Relaxed surfaces of CoBe2 (Fd-3m)

Miller indices refer to the conventional cell with roughly a = 5.8 Å. A slab's termination, or an adsorbate's site, needn't be the most stable one. Unless it was free, the lattice is the bulk crystal's, which may come from another functional.

A (111) slab (16 Be and 8 Co atoms, net moment 11.1 μB), relaxed in r2SCAN with the first 8 atoms held:
24
Lattice="4.1375 0 0 -2.0687 3.5832 0 0 0 26.2661" pbc="T T F"
Co -1.034 2.986 11.655
Be 3.103 0.597 12.077
Co 1.034 1.792 12.5
Be 0 0 13.766
Be 2.069 0 13.766
Be -1.034 1.792 13.766
Co 1.034 1.792 15.033
Be -1.034 2.986 15.456
Be 1.034 0.568 7.144
Be -0.025 2.403 7.144
Be 2.094 2.403 7.144
Co 3.103 0.597 8.162
Be 1.034 1.792 8.722
Co -1.034 2.986 9.152
Be -0.003 1.193 10.382
Be 2.072 1.193 10.382
Be 1.034 2.99 10.382
Co 3.103 0.597 15.858
Be 1.034 0.604 17.119
Be 0.006 2.385 17.119
Be 2.063 2.385 17.119
Co 3.103 0.597 18.445
Be 1.034 1.792 19.002
Co -1.034 2.986 19.041

A (110) slab (20 Be and 10 Co atoms, net moment 13.6 μB), relaxed in r2SCAN with the first 12 atoms held:
30
Lattice="4.1375 0 0 0 5.8513 0 0 0 23.3293" pbc="T T F"
Co 1.034 0.731 10.113
Be 0 2.926 10.113
Be 2.069 2.926 10.113
Co 3.103 5.12 10.113
Be 3.103 1.463 11.147
Be 1.034 4.388 11.147
Be 0 0 12.182
Be 2.069 0 12.182
Co 1.034 2.194 12.182
Co 3.103 3.657 12.182
Be 3.103 1.463 13.216
Be 1.034 4.388 13.216
Be 3.103 1.943 7.1
Be 1.034 3.909 7.1
Be 0 0 7.893
Be 2.069 0 7.893
Co 1.034 2.08 8.155
Co 3.103 3.772 8.155
Be 3.103 1.421 9.064
Be 1.034 4.431 9.064
Be 0 2.926 14.187
Be 2.069 2.926 14.187
Co 1.034 0.714 14.281
Co 3.103 5.138 14.281
Be 3.103 1.474 15.322
Be 1.034 4.377 15.322
Co 1.034 2.223 16.176
Co 3.103 3.628 16.176
Be 0 0 16.284
Be 2.069 0 16.284

A (311) slab (48 Be and 24 Co atoms, net moment 33.4 μB), relaxed in r2SCAN:
72
Lattice="7.1663 0 0 2.3888 7.9227 0 0 0 24.6054" pbc="T T F"
Be 4.252 4.137 7.122
Be 6.049 3.578 7.797
Be 6.84 7.655 7.835
Co 6.569 1.258 7.853
Be 2.001 1.539 7.937
Be 2.399 3.631 7.861
Co 7.71 5.25 7.865
Be 2.968 5.554 7.862
Be 3.787 7.513 7.918
Co 4.244 2.094 8.2
Co 5.36 5.82 8.224
Be 8.942 7.043 8.676
Be 7.808 3.031 8.777
Co 2.987 0.173 9.457
Co 4.196 4.14 9.467
Be 5.348 0.544 9.638
Be 2.412 2.546 9.659
Be 5.993 2.53 9.675
Be 6.58 4.474 9.687
Be 3.56 6.465 9.653
Be 7.147 6.504 9.654
Co 0.608 0.884 9.836
Co 1.792 4.873 9.85
Be 4.186 1.982 10.584
Be 5.372 5.942 10.579
Co 7.764 3.06 11.182
Co 8.958 7.024 11.165
Be 2.371 1.448 11.418
Be 5.979 1.43 11.418
Be 2.975 3.425 11.438
Be 3.572 5.409 11.44
Be 7.177 5.405 11.427
Be 4.16 7.381 11.424
Co 5.389 3.785 11.639
Co 6.575 7.734 11.625
Be 0.597 0.904 12.296
Be 1.792 4.858 12.309
Co 4.167 1.977 12.966
Co 5.369 5.951 12.981
Be 2.378 0.357 13.178
Be 5.983 0.353 13.165
Be 6.58 2.337 13.168
Be 3.576 4.332 13.187
Be 7.184 4.314 13.188
Be 7.783 6.303 13.181
Co 1.791 2.702 13.424
Co 2.986 6.66 13.44
Be 5.369 3.78 14.021
Be 6.572 7.743 14.026
Co 0.596 0.889 14.756
Co 1.78 4.878 14.769
Be 2.975 1.288 14.918
Be 3.562 3.232 14.93
Be 7.143 3.216 14.947
Be 4.207 5.218 14.968
Be 4.797 7.181 14.951
Be 8.384 7.219 14.952
Co 5.359 1.622 15.138
Co 6.568 5.589 15.149
Be 1.747 2.731 15.828
Be 3.001 6.642 15.929
Co 5.311 3.668 16.405
Co 6.584 7.864 16.382
Be 6.587 0.207 16.743
Co 1.845 0.511 16.74
Be 7.156 2.131 16.744
Be 7.554 4.223 16.668
Be 8.157 6.171 16.687
Be 3.506 2.184 16.808
Co 2.986 4.504 16.752
Be 5.104 6.03 16.77
Be 5.303 1.625 17.483

A (331) slab (32 Be and 16 Co atoms, net moment 22.2 μB), relaxed in r2SCAN with the first 19 atoms held:
48
Lattice="4.1375 0 0 2.0687 9.0174 0 0 0 24.2556" pbc="T T F"
Co 3.103 5.933 10.03
Be 2.069 3.797 10.534
Be 4.137 3.797 10.534
Be 3.103 8.306 10.534
Co 1.034 1.661 11.037
Be 5.172 5.458 11.205
Co 3.103 0.237 11.373
Be 3.103 2.61 11.876
Be 2.069 7.119 11.876
Be 4.137 7.119 11.876
Co 3.103 4.983 12.38
Be 3.103 8.78 12.547
Co 1.034 3.56 12.715
Be 2.069 1.424 13.218
Be 4.137 1.424 13.218
Be 5.172 5.933 13.218
Co 5.172 8.306 13.722
Be 3.103 3.085 13.89
Co 3.103 6.882 14.057
Co 1.034 0.704 7.219
Be 1.034 4.144 7.322
Co 5.172 8.431 7.506
Be 3.103 1.863 7.701
Be 2.072 6.121 7.808
Be 4.134 6.121 7.808
Co 3.103 4.072 8.412
Be 3.103 7.791 8.485
Co 1.034 2.536 8.687
Be 2.075 0.485 9.242
Be 4.131 0.485 9.242
Be 5.172 4.998 9.187
Co 5.172 7.349 9.668
Be 3.103 2.165 9.841
Be 2.073 4.75 14.507
Be 4.134 4.75 14.507
Be 1.034 0.237 14.595
Co 1.034 2.619 15.037
Be 5.172 6.432 15.192
Co 3.103 1.159 15.526
Be 3.103 3.645 15.94
Be 2.07 8.038 15.923
Be 4.136 8.038 15.923
Co 3.103 5.93 16.34
Be 1.034 0.775 16.552
Co 1.034 4.469 16.555
Be 2.049 2.443 17.125
Be 4.157 2.443 17.125
Be 5.172 6.515 17.221

A (100) slab (16 Be and 8 Co atoms, net moment 11.7 μB), relaxed in r2SCAN:
24
Lattice="4.1375 0 0 0 4.1375 0 0 0 25.7226" pbc="T T F"
Be 1.034 0.082 7.268
Co 3.103 0.083 7.946
Be 0.009 2.153 8.287
Be 2.06 2.153 8.287
Co 1.034 0.087 9.313
Be 3.103 1.143 9.93
Be 3.103 3.167 9.93
Co 1.034 2.155 10.64
Be 2.082 0.087 11.428
Be 4.124 0.087 11.428
Co 3.103 2.155 12.103
Be 1.034 1.121 12.861
Be 1.034 3.19 12.861
Co 3.103 0.087 13.62
Be 2.082 2.155 14.295
Be 4.124 2.155 14.295
Co 1.034 0.086 15.083
Be 3.103 1.098 15.792
Be 3.103 3.212 15.792
Co 1.034 2.155 16.41
Be 0.009 0.084 17.435
Be 2.06 0.084 17.435
Co 3.103 2.152 17.776
Be 1.034 2.151 18.455

A (211) slab (36 Be and 18 Co atoms, net moment 24.3 μB), relaxed in r2SCAN:
54
Lattice="4.1375 0 0 0 10.1347 0 0 0 24.7695" pbc="T T F"
Be 3.514 1.795 7.332
Be 1.017 0.031 7.64
Be 3.1 4.865 7.56
Co 1.014 3.84 7.805
Co 1.048 6.224 7.82
Be 0.051 8.422 8.159
Be 2.049 8.442 8.164
Be 1.147 1.752 8.662
Be 3.115 6.729 8.742
Co 3.133 0.316 8.772
Co 3.124 3.058 8.908
Be 0.001 5.092 9.492
Be 2.099 5.078 9.479
Be 3.125 8.419 9.942
Co 1.058 7.157 10
Co 1.066 9.714 9.963
Be 1.056 3.37 10.071
Be 0.037 1.658 10.542
Be 2.108 1.668 10.554
Be 1.061 5.055 11.247
Co 3.126 6.336 11.185
Be 3.143 10.123 11.164
Co 3.128 3.81 11.259
Be 0.028 8.433 11.746
Be 2.099 8.433 11.749
Co 1.07 0.443 12.366
Be 3.138 1.689 12.385
Co 1.07 2.936 12.404
Be 1.058 6.756 12.385
Be 0.028 5.08 13.024
Be 2.099 5.08 13.021
Be 1.061 8.458 13.523
Co 3.128 9.703 13.511
Be 3.143 3.39 13.605
Co 3.126 7.177 13.584
Be 0.037 1.72 14.227
Be 2.108 1.71 14.216
Be 1.056 0.008 14.698
Co 1.066 3.799 14.806
Be 3.125 5.094 14.828
Co 1.058 6.356 14.77
Be 0.001 8.421 15.277
Be 2.099 8.435 15.291
Co 3.124 0.32 15.862
Co 3.133 3.062 15.998
Be 3.115 6.784 16.028
Be 1.147 1.626 16.108
Be 0.051 5.091 16.611
Be 2.049 5.071 16.605
Co 1.048 7.289 16.95
Co 1.014 9.673 16.964
Be 1.017 3.348 17.13
Be 3.1 8.648 17.209
Be 3.514 1.584 17.438

A (210) slab (64 Be and 32 Co atoms, net moment 43.9 μB), relaxed in r2SCAN:
96
Lattice="5.8513 0 0 0 13.0839 0 0 0 24.4871" pbc="T T F"
Co 0.712 6.823 7.241
Be 2.923 5.921 7.383
Be 1.736 9.011 7.41
Be 4.794 2.547 7.467
Be 0.01 12.478 7.457
Co 5.024 4.926 7.787
Co 2.044 11.372 7.831
Be 2.924 3.871 7.895
Be 4.324 7.284 7.922
Be 5.796 10.423 7.883
Be 1.293 0.849 7.963
Co 0.786 2.993 8.501
Co 3.674 9.54 8.459
Be 1.456 5.151 8.611
Be 4.356 11.717 8.603
Be 2.965 1.965 8.657
Be 5.842 8.513 8.657
Co 2.204 7.489 8.917
Co 5.115 0.962 8.964
Be 2.909 0.011 9.249
Be 4.367 3.272 9.327
Be 5.821 6.542 9.32
Be 1.424 9.798 9.313
Co 3.64 5.542 9.631
Co 0.736 12.111 9.608
Be 4.37 7.847 9.942
Be 1.49 1.315 9.966
Be 0 4.581 10.008
Be 2.924 11.133 9.993
Co 2.213 3.619 10.278
Co 5.117 10.138 10.261
Be 5.825 2.604 10.649
Be 1.456 5.898 10.61
Be 2.903 9.146 10.632
Be 4.39 12.45 10.571
Co 3.649 1.637 10.927
Co 0.721 8.179 10.928
Be 0.005 0.652 11.265
Be 4.386 3.923 11.291
Be 2.923 7.193 11.269
Be 1.444 10.453 11.26
Co 5.134 6.213 11.581
Co 2.196 12.77 11.572
Be 1.461 1.963 11.933
Be 2.918 5.236 11.924
Be 4.394 8.49 11.91
Be 5.841 11.771 11.903
Co 3.647 10.797 12.229
Co 0.721 4.249 12.258
Be 4.387 0 12.554
Be 2.915 3.275 12.584
Be 1.469 6.557 12.577
Be 5.844 9.811 12.563
Co 5.121 2.276 12.915
Co 2.208 8.834 12.906
Be 2.93 1.311 13.222
Be 4.37 4.593 13.227
Be 5.848 7.853 13.219
Be 1.461 11.124 13.196
Co 0.724 0.325 13.56
Co 3.647 6.867 13.559
Be 2.9 12.442 13.838
Be 1.464 2.596 13.916
Be 5.828 5.9 13.855
Be 4.382 9.148 13.878
Co 2.192 4.908 14.226
Co 5.138 11.428 14.21
Be 4.416 0.647 14.521
Be 5.849 3.914 14.494
Be 1.444 7.2 14.545
Be 2.925 10.465 14.479
Co 3.662 2.935 14.88
Co 0.715 9.504 14.856
Be 5.835 1.952 15.238
Be 4.349 5.249 15.174
Be 2.895 8.504 15.167
Be 1.441 11.774 15.16
Co 2.189 1.001 15.524
Co 5.129 7.558 15.57
Be 2.917 6.534 15.83
Be 0.04 13.082 15.83
Be 1.43 3.329 15.884
Be 4.382 9.895 15.876
Co 0.749 5.507 16.028
Co 3.711 12.053 15.986
Be 4.218 1.114 16.524
Be 2.871 4.624 16.604
Be 1.399 7.762 16.565
Be 5.849 11.176 16.592
Co 4.97 3.674 16.656
Co 2.099 10.12 16.7
Be 2.936 2.568 17.03
Be 1.869 12.499 17.02
Be 4.661 6.035 17.077
Be 5.849 9.125 17.104
Co 3.638 8.224 17.246
